Relaxed structures from a DFT study of Th substituting for Ir at the Σ5 (210)[001] symmetric tilt grain boundary in fcc Ir; one Th atom per 0.17 nm² of boundary, pulled along its normal at 0 K with the lateral lattice held, 30-site bicrystal 3.9 Å across at its narrowest with boundaries 13 Å apart

They can include metastable forms, forms that only their symmetry keeps from distorting, and reference structures, such as a clean host or a free molecule. Many lattices were held, and may come from another functional. Learned potentials proposed many of the starting structures, and made any amorphous part.

A periodic cell (28 Ir and 2 Th atoms), relaxed in RPBE with the lattice held, which leaves a tensile stress of 18.1 GPa along z:
30
Lattice="3.888 0 0 1.944 4.347 0 0 0 31.3367" pbc="T T T"
Ir 3.873 0.481 2.211
Ir 3.873 3.103 3.147
Ir 1.93 1.335 3.983
Ir 1.928 3.931 4.888
Ir 3.873 2.193 5.81
Ir 1.929 0.455 6.699
Ir 1.93 3.072 7.583
Ir 3.873 1.346 8.507
Ir 3.873 3.964 9.398
Ir 1.93 2.228 10.276
Ir 3.874 0.467 11.21
Ir 3.875 3.098 12.163
Ir 1.93 1.32 12.939
Ir 1.93 3.986 13.851
Th 3.875 2.263 15.628
Ir 1.928 3.983 17.406
Ir 1.928 1.317 18.318
Ir 3.873 3.094 19.094
Ir 3.873 0.462 20.047
Ir 1.928 2.223 20.98
Ir 3.872 3.96 21.858
Ir 3.871 1.342 22.749
Ir 1.929 3.068 23.674
Ir 1.928 0.451 24.557
Ir 3.872 2.188 25.446
Ir 1.927 3.926 26.368
Ir 1.929 1.33 27.273
Ir 3.872 3.098 28.109
Ir 3.872 0.477 29.046
Th 1.93 0.647 31.295

A periodic cell (28 Ir and 2 Th atoms), relaxed in RPBE with the lattice held, which leaves a tensile stress of 21.4 GPa along z:
30
Lattice="3.888 0 0 1.944 4.347 0 0 0 31.135" pbc="T T T"
Ir 3.878 0.413 1.899
Ir 3.878 3.065 2.808
Ir 1.933 1.287 3.604
Ir 1.933 3.914 4.557
Ir 3.879 2.16 5.49
Ir 1.935 0.424 6.386
Ir 1.935 3.039 7.272
Ir 3.878 1.313 8.212
Ir 3.879 3.928 9.1
Ir 1.935 2.192 9.994
Ir 3.88 0.438 10.929
Ir 3.88 3.065 11.881
Ir 1.935 1.287 12.676
Ir 1.936 3.94 13.583
Th 3.878 2.274 15.527
Ir 1.937 3.922 17.462
Ir 1.937 1.269 18.371
Ir 3.881 3.048 19.167
Ir 3.881 0.42 20.119
Ir 1.937 2.175 21.052
Ir 3.88 3.911 21.949
Ir 3.879 1.295 22.836
Ir 1.937 3.023 23.774
Ir 1.936 0.407 24.662
Ir 3.88 2.143 25.558
Ir 1.935 3.897 26.491
Ir 1.935 1.271 27.443
Ir 3.879 3.048 28.24
Ir 3.879 0.396 29.146
Th 1.935 2.051 31.093

A periodic cell (30 Ir atoms), relaxed in r2SCAN with the lattice held, which leaves a tensile stress of 0.1 GPa along z:
30
Lattice="3.8527 0 0 1.9263 4.3074 0 0 0 26.6538" pbc="T T T"
Ir 3.852 0.468 1.184
Ir 3.85 3.016 1.85
Ir 1.925 1.292 2.762
Ir 1.924 3.856 3.659
Ir 3.851 2.153 4.468
Ir 1.924 0.426 5.345
Ir 1.926 3.012 6.251
Ir 3.85 1.304 7.03
Ir 3.851 3.89 7.937
Ir 1.924 2.162 8.814
Ir 3.851 0.46 9.622
Ir 3.851 3.022 10.52
Ir 1.926 1.298 11.432
Ir 1.924 3.849 12.099
Ir 3.851 2.099 13.305
Ir 1.924 3.842 14.51
Ir 1.926 1.293 15.177
Ir 3.851 3.017 16.088
Ir 3.852 0.453 16.986
Ir 1.925 2.156 17.795
Ir 3.852 3.883 18.672
Ir 3.851 1.297 19.578
Ir 1.927 3.005 20.357
Ir 1.925 0.419 21.264
Ir 3.852 2.146 22.142
Ir 1.925 3.849 22.949
Ir 1.926 1.286 23.847
Ir 3.851 3.01 24.76
Ir 3.852 0.459 25.426
Ir 1.924 2.211 26.633

A periodic cell (30 Ir atoms), relaxed in r2SCAN with the lattice held, which leaves a tensile stress of 15.7 GPa along z:
30
Lattice="3.8527 0 0 1.9263 4.3074 0 0 0 27.4534" pbc="T T T"
Ir 3.852 0.443 1.216
Ir 3.85 2.99 1.934
Ir 1.925 1.261 2.869
Ir 1.924 3.837 3.774
Ir 3.851 2.129 4.614
Ir 1.924 0.404 5.511
Ir 1.925 2.997 6.442
Ir 3.85 1.288 7.239
Ir 3.851 3.882 8.169
Ir 1.924 2.157 9.066
Ir 3.85 0.449 9.907
Ir 3.85 3.027 10.812
Ir 1.925 1.3 11.744
Ir 1.923 3.844 12.464
Ir 3.85 2.079 13.7
Ir 1.923 3.857 14.942
Ir 1.925 1.311 15.661
Ir 3.85 3.039 16.595
Ir 3.85 0.463 17.501
Ir 1.923 2.172 18.341
Ir 3.851 3.896 19.238
Ir 3.849 1.304 20.168
Ir 1.925 3.014 20.966
Ir 1.924 0.42 21.896
Ir 3.851 2.145 22.793
Ir 1.924 3.853 23.634
Ir 1.925 1.276 24.54
Ir 3.849 3.002 25.471
Ir 3.852 0.458 26.191
Ir 1.924 2.223 27.423

A periodic cell (30 Ir atoms), relaxed in r2SCAN with the lattice held, which leaves a tensile stress of 26.2 GPa along z:
30
Lattice="3.8527 0 0 1.9263 4.3074 0 0 0 28.253" pbc="T T T"
Ir 3.863 0.305 1.274
Ir 3.863 2.872 2.019
Ir 1.934 1.123 3.008
Ir 1.935 3.689 3.904
Ir 3.862 1.978 4.788
Ir 1.934 0.255 5.686
Ir 1.935 2.844 6.653
Ir 3.86 1.132 7.474
Ir 3.861 3.732 8.4
Ir 1.934 2.01 9.328
Ir 3.861 0.288 10.194
Ir 3.861 2.884 11.127
Ir 1.937 1.168 12.037
Ir 1.936 3.704 12.852
Ir 3.864 1.968 13.877
Ir 1.914 4.009 15.401
Ir 1.914 1.442 16.146
Ir 3.842 3.191 17.136
Ir 3.842 0.625 18.032
Ir 1.915 2.337 18.916
Ir 3.842 4.06 19.814
Ir 3.842 1.471 20.78
Ir 1.917 3.183 21.601
Ir 1.916 0.583 22.528
Ir 3.843 2.305 23.455
Ir 1.916 4.027 24.32
Ir 1.915 1.431 25.254
Ir 3.84 3.147 26.164
Ir 3.841 0.611 26.978
Ir 1.912 2.347 28.002

A periodic cell (30 Ir atoms), relaxed in r2SCAN with the lattice held, which leaves a tensile stress of 29.0 GPa along z:
30
Lattice="3.8527 0 0 1.9263 4.3074 0 0 0 28.6528" pbc="T T T"
Ir 0.435 0.269 1.285
Ir 4.356 2.838 2.176
Ir 2.4 1.074 3.061
Ir 2.407 3.652 3.965
Ir 4.344 1.935 4.896
Ir 2.4 0.208 5.783
Ir 2.409 2.795 6.735
Ir 4.334 1.084 7.616
Ir 4.332 3.679 8.496
Ir 2.415 1.96 9.447
Ir 0.471 0.233 10.334
Ir 4.335 2.823 11.266
Ir 2.416 1.095 12.17
Ir 2.386 3.638 13.054
Ir 4.381 1.898 13.946
Ir 5.345 4.055 15.611
Ir 1.424 1.487 16.502
Ir 3.379 3.251 17.386
Ir 3.372 0.672 18.29
Ir 1.435 2.39 19.222
Ir 3.379 4.116 20.109
Ir 3.37 1.529 21.061
Ir 5.298 3.24 21.942
Ir 1.446 0.644 22.823
Ir 3.363 2.364 23.774
Ir 5.307 4.09 24.661
Ir 1.443 1.5 25.592
Ir 3.362 3.229 26.497
Ir 3.392 0.685 27.381
Ir 1.397 2.425 28.273

A periodic cell (30 Ir atoms), relaxed in r2SCAN with the lattice held, which leaves a tensile stress of 31.1 GPa along z:
30
Lattice="3.8527 0 0 1.9263 4.3074 0 0 0 28.8527" pbc="T T T"
Ir 0.425 0.267 1.304
Ir 4.355 2.834 2.197
Ir 2.394 1.071 3.089
Ir 2.402 3.649 3.998
Ir 4.339 1.931 4.935
Ir 2.396 0.204 5.827
Ir 2.405 2.792 6.784
Ir 4.329 1.081 7.67
Ir 4.328 3.677 8.556
Ir 2.411 1.958 9.512
Ir 0.467 0.23 10.404
Ir 4.332 2.82 11.343
Ir 2.413 1.092 12.249
Ir 2.379 3.636 13.143
Ir 4.381 1.891 14.036
Ir 5.361 4.062 15.733
Ir 1.43 1.495 16.626
Ir 3.391 3.257 17.517
Ir 3.384 0.68 18.426
Ir 1.446 2.398 19.363
Ir 3.389 4.125 20.255
Ir 3.38 1.538 21.211
Ir 1.455 3.25 22.097
Ir 1.456 0.654 22.982
Ir 3.373 2.373 23.938
Ir 5.317 4.1 24.83
Ir 1.453 1.511 25.768
Ir 3.371 3.238 26.674
Ir 3.405 0.694 27.568
Ir 1.403 2.439 28.461

A periodic cell (30 Ir atoms), relaxed in PBEsol with the lattice held, which leaves a tensile stress of 0.5 GPa along z:
30
Lattice="3.8338 0 0 1.9169 4.2864 0 0 0 26.5234" pbc="T T T"
Ir 3.832 0.467 1.17
Ir 3.83 3.005 1.829
Ir 1.914 1.29 2.736
Ir 1.913 3.841 3.629
Ir 3.831 2.147 4.436
Ir 1.913 0.428 5.308
Ir 1.915 3.002 6.208
Ir 3.829 1.302 6.989
Ir 3.831 3.874 7.89
Ir 1.913 2.155 8.762
Ir 3.831 0.462 9.567
Ir 3.83 3.011 10.461
Ir 1.914 1.295 11.37
Ir 1.913 3.838 12.029
Ir 3.831 2.098 13.234
Ir 1.913 3.815 14.431
Ir 1.914 1.277 15.09
Ir 3.83 2.992 15.999
Ir 3.831 0.441 16.891
Ir 1.913 2.135 17.698
Ir 3.831 3.854 18.57
Ir 3.83 1.281 19.469
Ir 1.915 2.981 20.251
Ir 1.914 0.408 21.152
Ir 3.831 2.127 22.024
Ir 1.913 3.821 22.829
Ir 1.914 1.272 23.723
Ir 3.83 2.987 24.631
Ir 3.831 0.444 25.291
Ir 1.914 2.183 26.496

A periodic cell (30 Ir atoms), relaxed in PBEsol with the lattice held, which leaves a tensile stress of 16.5 GPa along z:
30
Lattice="3.8338 0 0 1.9169 4.2864 0 0 0 27.3191" pbc="T T T"
Ir 3.825 0.446 1.202
Ir 3.823 2.983 1.918
Ir 1.907 1.265 2.842
Ir 1.907 3.829 3.743
Ir 3.825 2.13 4.583
Ir 1.907 0.414 5.473
Ir 1.908 2.994 6.396
Ir 3.824 1.293 7.199
Ir 3.825 3.873 8.122
Ir 1.907 2.157 9.013
Ir 3.825 0.458 9.852
Ir 3.824 3.022 10.753
Ir 1.908 1.304 11.678
Ir 1.908 3.842 12.394
Ir 3.823 2.091 13.628
Ir 1.903 3.84 14.862
Ir 1.905 1.302 15.578
Ir 3.821 3.021 16.502
Ir 3.821 0.456 17.403
Ir 1.903 2.155 18.243
Ir 3.821 3.871 19.133
Ir 3.82 1.291 20.055
Ir 1.905 2.992 20.859
Ir 1.904 0.412 21.782
Ir 3.821 2.128 22.672
Ir 1.904 3.827 23.511
Ir 1.905 1.263 24.412
Ir 3.82 2.981 25.337
Ir 3.822 0.443 26.053
Ir 1.906 2.194 27.289

A periodic cell (30 Ir atoms), relaxed in PBEsol with the lattice held, which leaves a tensile stress of 27.9 GPa along z:
30
Lattice="3.8338 0 0 1.9169 4.2864 0 0 0 28.1148" pbc="T T T"
Ir 3.822 0.343 1.252
Ir 3.821 2.893 2.007
Ir 1.904 1.158 2.979
Ir 1.904 3.719 3.87
Ir 3.821 2.018 4.752
Ir 1.904 0.303 5.649
Ir 1.904 2.881 6.603
Ir 3.82 1.178 7.43
Ir 3.821 3.764 8.36
Ir 1.903 2.05 9.276
Ir 3.821 0.342 10.141
Ir 3.82 2.922 11.067
Ir 1.905 1.211 11.981
Ir 1.903 3.74 12.771
Ir 3.821 2.02 13.859
Ir 1.906 3.941 15.309
Ir 1.907 1.391 16.064
Ir 3.823 3.125 17.037
Ir 3.824 0.564 17.927
Ir 1.906 2.266 18.809
Ir 3.824 3.981 19.706
Ir 3.823 1.403 20.66
Ir 1.908 3.105 21.487
Ir 1.907 0.519 22.417
Ir 3.825 2.234 23.333
Ir 1.907 3.941 24.198
Ir 1.907 1.361 25.124
Ir 3.823 3.073 26.038
Ir 3.824 0.543 26.829
Ir 1.906 2.263 27.917

A periodic cell (30 Ir atoms), relaxed in PBEsol with the lattice held, which leaves a tensile stress of 34.2 GPa along z:
30
Lattice="3.8338 0 0 1.9169 4.2864 0 0 0 28.9105" pbc="T T T"
Ir 0.413 0.245 1.301
Ir 4.319 2.798 2.201
Ir 2.372 1.052 3.095
Ir 2.378 3.618 3.997
Ir 4.305 1.909 4.936
Ir 2.374 0.192 5.83
Ir 2.381 2.767 6.78
Ir 4.297 1.064 7.673
Ir 4.295 3.648 8.565
Ir 2.385 1.936 9.515
Ir 0.454 0.219 10.409
Ir 4.298 2.796 11.348
Ir 2.387 1.078 12.248
Ir 2.358 3.617 13.145
Ir 4.346 1.882 14.043
Ir 5.308 4.031 15.755
Ir 1.403 1.478 16.654
Ir 3.35 3.226 17.551
Ir 3.345 0.659 18.451
Ir 1.418 2.368 19.391
Ir 3.349 4.085 20.284
Ir 3.342 1.51 21.235
Ir 5.261 3.213 22.127
Ir 1.429 0.63 23.019
Ir 3.339 2.341 23.969
Ir 5.27 4.058 24.863
Ir 1.427 1.481 25.803
Ir 3.338 3.2 26.702
Ir 3.368 0.661 27.6
Ir 1.38 2.396 28.498

A periodic cell (30 Ir atoms), relaxed in PBEsol with the lattice held, which leaves a tensile stress of 36.0 GPa along z:
30
Lattice="3.8338 0 0 1.9169 4.2864 0 0 0 29.1094" pbc="T T T"
Ir 0.412 0.259 1.33
Ir 4.322 2.807 2.233
Ir 2.372 1.061 3.135
Ir 2.378 3.628 4.039
Ir 4.306 1.918 4.983
Ir 2.375 0.2 5.882
Ir 2.382 2.775 6.836
Ir 4.297 1.072 7.733
Ir 4.295 3.655 8.63
Ir 2.385 1.943 9.585
Ir 0.454 0.226 10.483
Ir 4.298 2.801 11.428
Ir 2.387 1.081 12.332
Ir 2.353 3.622 13.235
Ir 4.35 1.886 14.136
Ir 5.305 4.015 15.885
Ir 1.394 1.466 16.787
Ir 3.345 3.212 17.691
Ir 3.339 0.645 18.593
Ir 1.411 2.355 19.538
Ir 3.342 4.073 20.437
Ir 3.336 1.498 21.391
Ir 5.254 3.201 22.288
Ir 1.422 0.618 23.185
Ir 3.333 2.329 24.14
Ir 5.263 4.047 25.038
Ir 1.419 1.471 25.983
Ir 3.33 3.191 26.885
Ir 3.363 0.651 27.79
Ir 1.368 2.386 28.69

A periodic cell (30 Ir atoms), relaxed in RPBE with the lattice held, which leaves a tensile stress of 0.1 GPa along z:
30
Lattice="3.888 0 0 1.944 4.347 0 0 0 26.8985" pbc="T T T"
Ir 3.884 0.477 1.192
Ir 3.883 3.048 1.864
Ir 1.94 1.308 2.782
Ir 1.939 3.897 3.688
Ir 3.884 2.178 4.505
Ir 1.939 0.435 5.389
Ir 1.94 3.045 6.303
Ir 3.882 1.322 7.091
Ir 3.883 3.931 8.006
Ir 1.939 2.188 8.89
Ir 3.884 0.47 9.705
Ir 3.883 3.055 10.612
Ir 1.94 1.314 11.532
Ir 1.938 3.891 12.205
Ir 3.885 2.119 13.429
Ir 1.942 3.86 14.641
Ir 1.943 1.29 15.313
Ir 3.886 3.03 16.231
Ir 3.887 0.441 17.137
Ir 1.942 2.16 17.954
Ir 3.887 3.904 18.838
Ir 3.886 1.293 19.752
Ir 1.944 3.017 20.54
Ir 1.942 0.408 21.455
Ir 3.887 2.151 22.34
Ir 1.942 3.87 23.154
Ir 1.943 1.284 24.062
Ir 3.886 3.025 24.981
Ir 3.888 0.448 25.654
Ir 1.94 2.219 26.877

A periodic cell (30 Ir atoms), relaxed in RPBE with the lattice held, which leaves a tensile stress of 13.9 GPa along z:
30
Lattice="3.888 0 0 1.944 4.347 0 0 0 27.7054" pbc="T T T"
Ir 3.884 0.466 1.222
Ir 3.883 3.034 1.953
Ir 1.94 1.292 2.886
Ir 1.94 3.894 3.802
Ir 3.884 2.169 4.65
Ir 1.94 0.428 5.556
Ir 1.941 3.046 6.491
Ir 3.883 1.32 7.3
Ir 3.884 3.936 8.239
Ir 1.939 2.196 9.142
Ir 3.883 0.472 9.992
Ir 3.883 3.072 10.904
Ir 1.94 1.326 11.843
Ir 1.938 3.898 12.572
Ir 3.884 2.105 13.839
Ir 1.94 3.872 15.075
Ir 1.941 1.303 15.805
Ir 3.884 3.046 16.739
Ir 3.885 0.443 17.654
Ir 1.94 2.167 18.503
Ir 3.884 3.907 19.408
Ir 3.884 1.29 20.344
Ir 1.941 3.015 21.152
Ir 1.94 0.398 22.091
Ir 3.886 2.139 22.995
Ir 1.94 3.862 23.844
Ir 1.941 1.262 24.756
Ir 3.884 3.008 25.697
Ir 3.886 0.434 26.424
Ir 1.94 2.232 27.695

A periodic cell (30 Ir atoms), relaxed in RPBE with the lattice held, which leaves a tensile stress of 23.1 GPa along z:
30
Lattice="3.888 0 0 1.944 4.347 0 0 0 28.5124" pbc="T T T"
Ir 1.943 2.34 0.192
Ir 3.888 0.591 1.23
Ir 3.887 3.152 2.053
Ir 1.944 1.418 2.968
Ir 1.943 4.038 3.909
Ir 3.888 2.302 4.785
Ir 1.943 0.563 5.718
Ir 1.944 3.187 6.65
Ir 3.887 1.46 7.487
Ir 3.887 4.071 8.458
Ir 1.942 2.333 9.362
Ir 3.887 0.606 10.255
Ir 3.886 3.197 11.162
Ir 1.942 1.435 12.144
Ir 1.942 4.029 12.911
Ir 3.886 1.986 14.445
Ir 1.941 3.734 15.486
Ir 1.943 1.174 16.309
Ir 3.885 2.907 17.224
Ir 3.886 0.287 18.164
Ir 1.941 2.023 19.041
Ir 3.886 3.762 19.974
Ir 3.885 1.138 20.906
Ir 1.942 2.865 21.742
Ir 1.941 0.253 22.714
Ir 3.885 1.991 23.618
Ir 1.941 3.718 24.511
Ir 1.941 1.128 25.418
Ir 3.885 2.889 26.398
Ir 3.886 0.295 27.166

A periodic cell (30 Ir atoms), relaxed in RPBE with the lattice held, which leaves a tensile stress of 25.5 GPa along z:
30
Lattice="3.888 0 0 1.944 4.347 0 0 0 28.9159" pbc="T T T"
Ir 1.407 2.417 0.333
Ir 3.421 0.661 1.236
Ir 3.391 3.231 2.127
Ir 1.454 1.487 3.038
Ir 5.352 4.101 3.977
Ir 3.391 2.359 4.872
Ir 1.456 0.624 5.828
Ir 1.454 3.245 6.719
Ir 3.396 1.518 7.61
Ir 3.405 4.13 8.567
Ir 1.444 2.388 9.462
Ir 3.398 0.656 10.401
Ir 3.405 3.26 11.31
Ir 1.431 1.482 12.202
Ir 5.388 4.072 13.106
Ir 4.419 1.904 14.791
Ir 2.406 3.66 15.694
Ir 2.436 1.09 16.585
Ir 4.372 2.835 17.495
Ir 0.475 0.22 18.434
Ir 2.436 1.962 19.33
Ir 4.371 3.697 20.285
Ir 0.485 1.077 21.177
Ir 2.431 2.803 22.068
Ir 2.423 0.192 23.024
Ir 4.383 1.934 23.919
Ir 2.43 3.667 24.859
Ir 2.422 1.062 25.767
Ir 4.397 2.841 26.66
Ir 0.439 0.25 27.563

A periodic cell (30 Ir atoms), relaxed in RPBE with the lattice held, which leaves a tensile stress of 27.2 GPa along z:
30
Lattice="3.888 0 0 1.944 4.347 0 0 0 29.1176" pbc="T T T"
Ir 1.411 2.439 0.348
Ir 3.434 0.675 1.255
Ir 3.398 3.243 2.156
Ir 1.462 1.502 3.067
Ir 5.361 4.115 4.013
Ir 3.4 2.372 4.914
Ir 1.464 0.636 5.874
Ir 1.462 3.257 6.77
Ir 3.404 1.529 7.666
Ir 3.412 4.14 8.627
Ir 1.452 2.398 9.526
Ir 3.406 0.664 10.472
Ir 3.413 3.266 11.385
Ir 1.433 1.49 12.284
Ir 5.402 4.079 13.189
Ir 4.41 1.884 14.907
Ir 2.387 3.646 15.814
Ir 2.422 1.077 16.714
Ir 4.358 2.818 17.626
Ir 0.459 0.206 18.571
Ir 2.419 1.948 19.471
Ir 4.356 3.683 20.432
Ir 4.357 1.062 21.328
Ir 2.415 2.789 22.224
Ir 2.407 0.178 23.185
Ir 4.367 1.919 24.084
Ir 2.412 3.653 25.029
Ir 2.405 1.052 25.944
Ir 4.385 2.826 26.842
Ir 0.416 0.237 27.748
